Relaxed point defects in FrDySe2 (R-3m)

Each is one defect in a periodic cell, named by the atoms that it adds and removes. Nearby atoms may have rearranged, and its site needn't be the most stable one. Unless it was free, the lattice is the bulk crystal's, which may come from another functional.

Se in place of one Dy atom (Dy11Fr12Se25, charge -2, atomic moments summing to 0.6 μB), relaxed in r2SCAN+rVV10:
48
Lattice="-8.4262 2.4324 -8.4718 -2.1066 -8.5135 -8.4718 -10.5328 1.2162 8.4718" pbc="T T T"
Dy -10.506 -3.618 -12.703
Se -8.418 -2.404 -11.166
Se -10.535 -6.056 -11.114
Se -6.408 -6.038 -11.097
Se -12.548 -2.401 -11.121
Fr -16.84 -4.825 -8.488
Fr -10.478 -1.105 -8.461
Fr -12.591 -4.831 -8.392
Fr -4.288 -4.841 -8.412
Fr -6.365 -1.331 -8.386
Fr -14.612 -1.171 -8.435
Fr -8.5 -4.873 -8.342
Se -8.14 -7.402 -5.837
Se -18.959 -3.645 -5.79
Se -14.77 -3.635 -5.784
Se -10.513 -3.433 -5.84
Se -4.187 -7.275 -5.746
Se -6.295 -3.64 -5.714
Se -12.617 0.021 -5.722
Se -8.413 0.039 -5.748
Dy -12.598 -2.498 -4.228
Dy -8.465 -2.493 -4.19
Dy -16.878 -2.423 -4.227
Dy -4.166 -2.397 -4.219
Dy -14.763 1.219 -4.226
Dy -10.524 1.24 -4.213
Dy -6.343 1.225 -4.218
Dy -14.796 -5.96 -4.109
Dy -6.32 -6.023 -4.107
Se -14.779 -1.232 -2.729
Se -6.271 -1.169 -2.667
Se -2.038 -1.19 -2.715
Se -12.816 -4.776 -2.594
Se -8.244 -4.762 -2.565
Se -10.534 -1.19 -2.643
Se -12.621 2.434 -2.635
Se -16.807 2.185 -2.482
Fr -10.536 -3.697 -0.077
Fr -12.818 -0.098 -0.123
Fr -12.58 -7.247 -0.042
Fr -8.419 -0.027 -0.002
Fr -4.094 -0.026 -0.023
Se -11.024 1.145 2.5
Se -8.395 -2.508 2.635
Se -12.613 -2.43 2.688
Se -14.776 1.246 2.711
Se -8.679 1.293 3.297
Dy -10.388 -1.133 4.181

Fr in place of one Se atom (Dy12Fr13Se23, charge +3), relaxed in r2SCAN+rVV10:
48
Lattice="-8.4262 2.4324 -8.4718 -2.1066 -8.5135 -8.4718 -10.5328 1.2162 8.4718" pbc="T T T"
Se -12.537 -4.91 -14.139
Dy -10.517 -3.216 -13.046
Se -6.447 -6.138 -11.17
Se -12.526 -2.495 -11.188
Se -8.548 -2.502 -11.172
Fr -10.556 -6.076 -11.055
Fr -4.241 -4.884 -8.491
Fr -16.851 -4.832 -8.509
Fr -10.505 -1.196 -8.473
Fr -6.361 -1.216 -8.49
Fr -8.281 -4.778 -8.191
Fr -12.8 -4.748 -8.191
Se -12.894 -0.139 -5.909
Se -8.402 -7.309 -5.741
Se -19.055 -3.696 -5.679
Se -14.815 -3.649 -5.707
Se -10.537 -3.609 -5.741
Se -6.264 -3.605 -5.715
Se -8.423 0.126 -5.667
Dy -10.916 1.002 -4.58
Dy -5.948 1.026 -4.567
Dy -14.675 -6.075 -4.171
Dy -10.497 -6.051 -4.206
Dy -6.295 -6.079 -4.221
Dy -16.9 -2.45 -4.175
Dy -12.703 -2.487 -4.181
Dy -8.419 -2.399 -4.22
Dy -4.2 -2.412 -4.165
Dy -14.834 1.202 -4.182
Se -8.394 -4.839 -2.702
Se -14.784 -1.228 -2.652
Se -2.099 -1.204 -2.654
Se -10.512 -1.093 -2.743
Se -6.326 -1.073 -2.708
Se -12.528 2.403 -2.744
Se -12.621 -4.857 -2.645
Se -16.844 2.457 -2.645
Fr -6.37 -3.669 -0.092
Fr -12.576 0.05 -0.144
Fr -12.633 -7.287 0.004
Fr -10.511 -3.647 -0.039
Fr -4.189 0.027 -0.003
Fr -8.413 -0.18 0.277
Se -12.622 -2.161 2.557
Se -14.515 1.114 2.557
Se -10.507 1.243 2.731
Se -8.47 -2.476 2.761
Dy -10.499 -1.142 4.299

Dy in place of one Se atom (Dy13Fr12Se23, charge +1), relaxed in r2SCAN+rVV10:
48
Lattice="-8.4262 2.4324 -8.4718 -2.1066 -8.5135 -8.4718 -10.5328 1.2162 8.4718" pbc="T T T"
Dy -10.539 -3.551 -13.495
Se -12.502 -2.575 -11.254
Se -8.57 -2.565 -11.266
Se -6.394 -6.07 -11.128
Dy -10.523 -4.403 -10.627
Fr -16.847 -4.917 -8.509
Fr -14.703 -1.254 -8.464
Fr -6.361 -1.271 -8.453
Fr -10.532 -1.217 -8.35
Fr -12.866 -4.958 -8.18
Fr -8.153 -4.957 -8.162
Se -4.33 -7.383 -5.912
Se -18.857 -3.734 -5.898
Se -12.647 -0.038 -5.757
Se -8.449 -7.357 -5.737
Se -14.759 -3.665 -5.716
Se -10.528 -3.691 -5.746
Se -6.256 -3.655 -5.695
Se -8.41 -0.02 -5.741
Dy -10.546 1.172 -4.283
Dy -6.312 1.177 -4.252
Dy -14.773 -6.094 -4.17
Dy -10.527 -6.105 -4.182
Dy -6.34 -6.149 -4.237
Dy -16.841 -2.469 -4.25
Dy -12.624 -2.461 -4.195
Dy -8.421 -2.465 -4.207
Dy -4.194 -2.385 -4.228
Dy -14.745 1.173 -4.214
Se -12.642 -4.888 -2.655
Se -8.391 -4.902 -2.672
Se -2.106 -1.267 -2.655
Se -14.773 -1.241 -2.677
Se -10.514 -1.202 -2.686
Se -6.339 -1.226 -2.668
Se -16.846 2.374 -2.667
Se -12.565 2.433 -2.694
Fr -14.722 -3.639 -0.059
Fr -10.486 -3.615 -0.06
Fr -12.665 0.062 -0.073
Fr -4.266 -0.072 -0.028
Fr -8.445 0.086 0.002
Fr -18.95 3.585 -0.049
Se -12.641 -2.171 2.554
Se -8.432 -2.444 2.702
Se -14.751 1.225 2.708
Se -10.548 1.208 2.763
Dy -10.522 -1.193 4.234

Dy in place of one Se atom (Dy13Fr12Se23, charge +3, atomic moments summing to 1.3 μB), loosely relaxed in r2SCAN+rVV10:
48
Lattice="-8.4262 2.4324 -8.4718 -2.1066 -8.5135 -8.4718 -10.5328 1.2162 8.4718" pbc="T T T"
Se -8.671 -4.98 -13.89
Dy -10.294 -2.947 -12.892
Dy -11.482 -5.772 -12.387
Se -12.492 -2.571 -11.225
Se -8.312 -2.24 -11.111
Se -6.23 -6.07 -11.049
Fr -16.83 -4.904 -8.48
Fr -8.451 -4.85 -8.506
Fr -10.491 -1.21 -8.46
Fr -8.39 2.296 -8.43
Fr -12.608 -4.756 -8.347
Se -3.998 -6.838 -6.017
Se -12.929 -0.32 -5.99
Se -8.358 -7.295 -5.823
Se -14.884 -3.756 -5.763
Se -6.331 -3.538 -5.776
Se -10.497 -3.558 -5.715
Se -8.565 0.26 -5.312
Dy -6.255 -6.001 -4.392
Dy -14.807 1.186 -4.392
Dy -10.455 -6.075 -4.256
Dy -14.713 -6.153 -4.179
Dy -12.807 -2.756 -4.199
Dy -4.195 -2.373 -4.22
Dy -11.064 0.203 -4.199
Dy -8.377 -2.532 -4.086
Dy -16.855 -2.426 -4.144
Dy -6.085 1.121 -4.047
Se -12.154 2.409 -2.954
Se -8.325 -4.973 -2.713
Se -2.076 -1.257 -2.663
Se -14.693 -1.128 -2.749
Se -16.7 2.469 -2.702
Se -12.63 -5.037 -2.628
Se -6.247 -1.276 -2.578
Se -10.636 -1.698 -2.4
Fr -6.425 -3.78 -0.091
Fr -14.673 -3.359 -0.092
Fr -12.614 0.247 -0.098
Fr -8.444 -0.018 -0.01
Fr -16.853 0.082 0.046
Fr -4.086 -0.01 0.094
Fr -10.557 -3.978 0.158
Se -12.543 -1.995 2.523
Se -8.467 -2.474 2.665
Se -14.769 1.234 2.729
Se -10.466 1.319 2.668
Dy -10.403 -1.019 4.249

Dy in place of one Se atom (Dy13Fr12Se23, charge +5), loosely relaxed in r2SCAN+rVV10:
48
Lattice="-8.4262 2.4324 -8.4718 -2.1066 -8.5135 -8.4718 -10.5328 1.2162 8.4718" pbc="T T T"
Se -12.314 -5.031 -13.899
Dy -10.191 -3.173 -13.141
Dy -12.179 -5.113 -11.252
Se -12.501 -2.528 -11.193
Se -8.49 -2.487 -11.153
Se -6.383 -6.118 -11.121
Fr -16.805 -4.854 -8.478
Fr -4.189 -4.902 -8.465
Fr -10.47 -1.24 -8.467
Fr -8.38 -4.851 -8.367
Fr -12.683 -4.769 -7.935
Se -12.872 -0.217 -5.933
Se -8.381 -7.357 -5.774
Se -18.918 -3.694 -5.762
Se -6.226 -3.626 -5.768
Se -14.769 -3.682 -5.672
Se -10.487 -3.611 -5.679
Se -8.352 0.027 -5.733
Dy -10.782 0.718 -4.663
Dy -6.054 1.107 -4.394
Dy -6.507 -5.959 -4.343
Dy -14.869 1.118 -4.266
Dy -10.507 -6.08 -4.185
Dy -16.827 -2.464 -4.161
Dy -8.358 -2.412 -4.206
Dy -4.151 -2.324 -4.247
Dy -14.693 -6.099 -4.114
Dy -12.684 -2.533 -4.127
Se -12.474 2.41 -2.753
Se -8.376 -4.865 -2.689
Se -6.254 -1.151 -2.693
Se -10.481 -1.123 -2.699
Se -16.772 2.428 -2.652
Se -12.594 -4.9 -2.614
Se -2.088 -1.253 -2.632
Se -14.736 -1.216 -2.642
Fr -6.383 -3.693 -0.061
Fr -12.598 0.093 -0.082
Fr -10.479 -3.628 -0.046
Fr -16.831 -0.019 -0.01
Fr -4.147 -0.007 0.019
Fr -18.903 3.62 -0.001
Fr -8.4 -0.055 0.113
Se -12.57 -2.123 2.524
Se -14.613 1.202 2.64
Se -8.474 -2.473 2.725
Se -10.494 1.236 2.756
Dy -10.462 -1.103 4.31

Dy in place of one Se atom (Dy13Fr12Se23, charge -1), relaxed in r2SCAN+rVV10:
48
Lattice="-8.4262 2.4324 -8.4718 -2.1066 -8.5135 -8.4718 -10.5328 1.2162 8.4718" pbc="T T T"
Dy -10.538 -3.436 -12.902
Se -6.311 -6.104 -11.161
Se -8.489 -2.487 -11.175
Se -12.648 -2.402 -11.183
Dy -10.383 -6.021 -10.845
Fr -16.863 -4.865 -8.482
Fr -12.743 -4.822 -8.475
Fr -10.574 -1.261 -8.494
Fr -8.427 2.424 -8.447
Fr -8.233 -4.804 -8.321
Se -8.417 -7.306 -5.795
Se -4.192 -7.312 -5.756
Se -14.754 -3.656 -5.778
Se -10.541 -3.659 -5.803
Se -18.936 -3.621 -5.844
Se -6.286 -3.635 -5.787
Se -12.714 -0.045 -5.829
Se -8.426 -0.035 -5.828
Dy -6.209 1.163 -4.356
Dy -10.528 -6.076 -4.261
Dy -8.413 -2.426 -4.258
Dy -10.662 1.131 -4.348
Dy -14.745 -6.086 -4.237
Dy -6.317 -6.07 -4.228
Dy -16.88 -2.464 -4.238
Dy -12.654 -2.475 -4.242
Dy -4.223 -2.402 -4.232
Dy -14.775 1.205 -4.237
Se -12.629 -4.879 -2.691
Se -8.436 -4.867 -2.706
Se -14.754 -1.237 -2.69
Se -10.514 -1.209 -2.728
Se -6.325 -1.225 -2.681
Se -2.107 -1.215 -2.686
Se -16.87 2.438 -2.686
Se -12.709 2.44 -2.738
Fr -12.559 0.074 -0.084
Fr -14.733 -3.664 -0.017
Fr -6.359 -3.676 -0.038
Fr -10.531 -3.629 -0.022
Fr -16.843 -0.005 0.002
Fr -4.209 -0.015 -0.024
Fr -8.414 -0.122 0.104
Se -12.649 -2.312 2.609
Se -14.701 1.191 2.621
Se -8.455 -2.457 2.709
Se -10.523 1.217 2.681
Dy -10.518 -1.18 4.246

Dy in place of one Se atom (Dy13Fr12Se23, charge -3, atomic moments summing to 1.4 μB), loosely relaxed in r2SCAN+rVV10:
48
Lattice="-8.4262 2.4324 -8.4718 -2.1066 -8.5135 -8.4718 -10.5328 1.2162 8.4718" pbc="T T T"
Dy -10.528 -3.593 -12.767
Se -6.308 -6.065 -11.139
Se -12.669 -2.421 -11.15
Se -8.403 -2.383 -11.141
Dy -10.506 -6.032 -10.559
Fr -2.12 -8.51 -8.46
Fr -16.847 -4.859 -8.482
Fr -10.585 -1.252 -8.502
Fr -12.781 -4.784 -8.378
Fr -8.273 -4.749 -8.373
Se -18.928 -3.614 -5.85
Se -8.42 -0.038 -5.865
Se -8.424 -7.285 -5.801
Se -4.228 -7.276 -5.824
Se -14.764 -3.634 -5.768
Se -10.534 -3.642 -5.799
Se -6.286 -3.625 -5.779
Se -12.665 -0.012 -5.831
Dy -10.531 1.214 -4.27
Dy -6.291 1.214 -4.32
Dy -14.771 -6.068 -4.236
Dy -10.53 -6.069 -4.247
Dy -6.308 -6.073 -4.234
Dy -16.885 -2.437 -4.226
Dy -12.63 -2.409 -4.248
Dy -8.423 -2.401 -4.243
Dy -4.201 -2.418 -4.231
Dy -14.719 1.231 -4.239
Se -12.646 -4.86 -2.703
Se -8.428 -4.85 -2.692
Se -14.742 -1.204 -2.686
Se -10.538 -1.248 -2.695
Se -6.331 -1.207 -2.687
Se -2.115 -1.199 -2.666
Se -16.851 2.449 -2.695
Se -12.665 2.466 -2.683
Fr -6.349 -3.657 -0.018
Fr -14.716 -3.62 0.006
Fr -10.553 -3.629 -0.003
Fr -16.808 0.029 -0.009
Fr -12.568 0.048 -0.034
Fr -4.259 0.014 -0.023
Fr -8.457 -0.137 0.096
Se -12.621 -2.366 2.643
Se -14.714 1.204 2.644
Se -8.426 -2.431 2.714
Se -10.518 1.245 2.696
Dy -10.544 -1.209 4.244

Dy in place of one Se atom (Dy13Fr12Se23, charge +2, atomic moments summing to 0.5 μB), relaxed in r2SCAN+rVV10:
48
Lattice="-8.4262 2.4324 -8.4718 -2.1066 -8.5135 -8.4718 -10.5328 1.2162 8.4718" pbc="T T T"
Se -8.639 -4.989 -13.892
Dy -10.292 -3.004 -12.802
Dy -11.519 -5.829 -12.399
Se -12.541 -2.509 -11.202
Se -6.232 -6.051 -11.062
Se -8.281 -2.244 -11.089
Fr -16.794 -4.926 -8.502
Fr -8.451 -4.844 -8.505
Fr -10.495 -1.183 -8.462
Fr -12.596 -4.756 -8.355
Fr -6.328 -1.124 -8.393
Fr -8.405 2.328 -8.438
Se -4.042 -6.858 -6.013
Se -12.968 -0.269 -6.014
Se -8.382 -7.27 -5.832
Se -14.864 -3.739 -5.771
Se -6.319 -3.549 -5.784
Se -10.506 -3.533 -5.717
Se -8.518 0.194 -5.357
Dy -6.256 -6.018 -4.38
Dy -14.776 1.217 -4.38
Dy -10.47 -6.057 -4.255
Dy -14.713 -6.125 -4.178
Dy -12.79 -2.693 -4.193
Dy -16.838 -2.414 -4.162
Dy -4.186 -2.379 -4.226
Dy -11.043 0.161 -4.22
Dy -8.359 -2.526 -4.098
Dy -6.071 1.098 -4.073
Se -12.241 2.381 -2.977
Se -8.338 -4.978 -2.715
Se -2.068 -1.244 -2.674
Se -14.694 -1.111 -2.736
Se -16.726 2.482 -2.706
Se -12.635 -5.005 -2.632
Se -6.248 -1.288 -2.58
Se -10.583 -1.709 -2.373
Fr -6.454 -3.77 -0.085
Fr -14.682 -3.37 -0.08
Fr -12.599 0.199 -0.066
Fr -8.413 -0.012 0.007
Fr -4.095 0.009 0.075
Fr -10.557 -3.98 0.163
Se -12.558 -2.056 2.547
Se -8.468 -2.464 2.669
Se -14.731 1.223 2.705
Se -10.478 1.315 2.672
Dy -10.412 -1.039 4.233

Dy in place of one Se atom (Dy13Fr12Se23, charge +4, atomic moments summing to 0.5 μB), loosely relaxed in r2SCAN+rVV10:
48
Lattice="-8.4262 2.4324 -8.4718 -2.1066 -8.5135 -8.4718 -10.5328 1.2162 8.4718" pbc="T T T"
Se -12.365 -5.004 -13.928
Dy -10.166 -3.232 -13.066
Dy -12.218 -5.091 -11.252
Se -12.514 -2.475 -11.175
Se -8.412 -2.41 -11.161
Se -6.353 -6.092 -11.116
Fr -16.79 -4.867 -8.469
Fr -8.428 -4.866 -8.455
Fr -4.186 -4.907 -8.46
Fr -10.465 -1.246 -8.479
Fr -12.671 -4.775 -7.962
Se -12.807 -0.19 -5.909
Se -8.392 -7.347 -5.79
Se -18.886 -3.679 -5.783
Se -6.241 -3.64 -5.779
Se -8.346 -0.013 -5.764
Se -14.763 -3.676 -5.691
Se -10.481 -3.638 -5.695
Dy -10.712 0.72 -4.595
Dy -6.497 -5.976 -4.352
Dy -14.842 1.134 -4.274
Dy -6.158 1.165 -4.295
Dy -10.513 -6.09 -4.192
Dy -16.802 -2.442 -4.177
Dy -8.36 -2.435 -4.211
Dy -4.173 -2.317 -4.246
Dy -14.719 -6.093 -4.129
Dy -12.671 -2.542 -4.142
Se -8.375 -4.883 -2.69
Se -14.716 -1.208 -2.654
Se -10.502 -1.212 -2.693
Se -6.271 -1.176 -2.67
Se -16.765 2.428 -2.654
Se -12.522 2.368 -2.745
Se -12.6 -4.91 -2.62
Se -2.087 -1.246 -2.65
Fr -6.375 -3.687 -0.045
Fr -10.469 -3.636 -0.035
Fr -16.806 -0.014 0.001
Fr -8.416 0.005 0.027
Fr -4.145 -0.004 0.021
Fr -12.599 0.079 -0.039
Fr -18.901 3.614 0.012
Se -12.582 -2.18 2.568
Se -8.445 -2.454 2.701
Se -14.692 1.238 2.687
Se -10.508 1.241 2.744
Dy -10.446 -1.108 4.291

Dy in place of one Fr atom (Dy13Fr11Se24, charge +2), relaxed in r2SCAN+rVV10:
48
Lattice="-8.4262 2.4324 -8.4718 -2.1066 -8.5135 -8.4718 -10.5328 1.2162 8.4718" pbc="T T T"
Dy -10.537 -3.674 -12.732
Se -10.523 -6.075 -11.161
Se -6.318 -6.091 -11.165
Se -12.633 -2.438 -11.153
Se -8.434 -2.428 -11.165
Fr -12.631 -4.88 -8.462
Fr -8.441 -4.874 -8.474
Fr -16.773 -4.863 -8.401
Fr -4.243 -4.822 -8.404
Fr -10.547 -1.281 -8.422
Fr -6.3 -1.263 -8.407
Se -4.182 -7.318 -5.853
Se -18.982 -3.663 -5.848
Se -12.648 -0.005 -5.763
Se -8.429 0.032 -5.845
Se -8.446 -7.337 -5.727
Se -6.35 -3.668 -5.747
Se -14.702 -3.633 -5.724
Se -10.578 -3.646 -5.725
Dy -14.82 -6.04 -4.314
Dy -10.457 -6.039 -4.309
Dy -10.481 1.249 -4.253
Dy -6.343 1.226 -4.258
Dy -6.295 -6.118 -4.215
Dy -4.324 -2.499 -4.237
Dy -16.882 -2.449 -4.22
Dy -8.444 -2.395 -4.214
Dy -12.635 -2.337 -4.221
Dy -14.656 1.173 -4.22
Se -8.432 -4.874 -2.698
Se -14.749 -1.218 -2.664
Se -10.541 -1.203 -2.681
Se -6.318 -1.211 -2.682
Se -12.628 2.418 -2.675
Se -12.64 -4.997 -2.51
Se -1.981 -1.143 -2.508
Se -16.974 2.501 -2.505
Fr -6.331 -3.657 -0.002
Fr -12.623 0.009 0.023
Fr -8.436 0.018 0.014
Fr -10.488 -3.588 0.074
Fr -4.281 0.02 0.053
Se -12.669 -2.39 2.738
Se -14.725 1.168 2.741
Se -8.39 -2.397 2.75
Se -10.531 1.217 2.756
Dy -10.535 -1.302 4.161
Dy -10.53 1.225 7.296
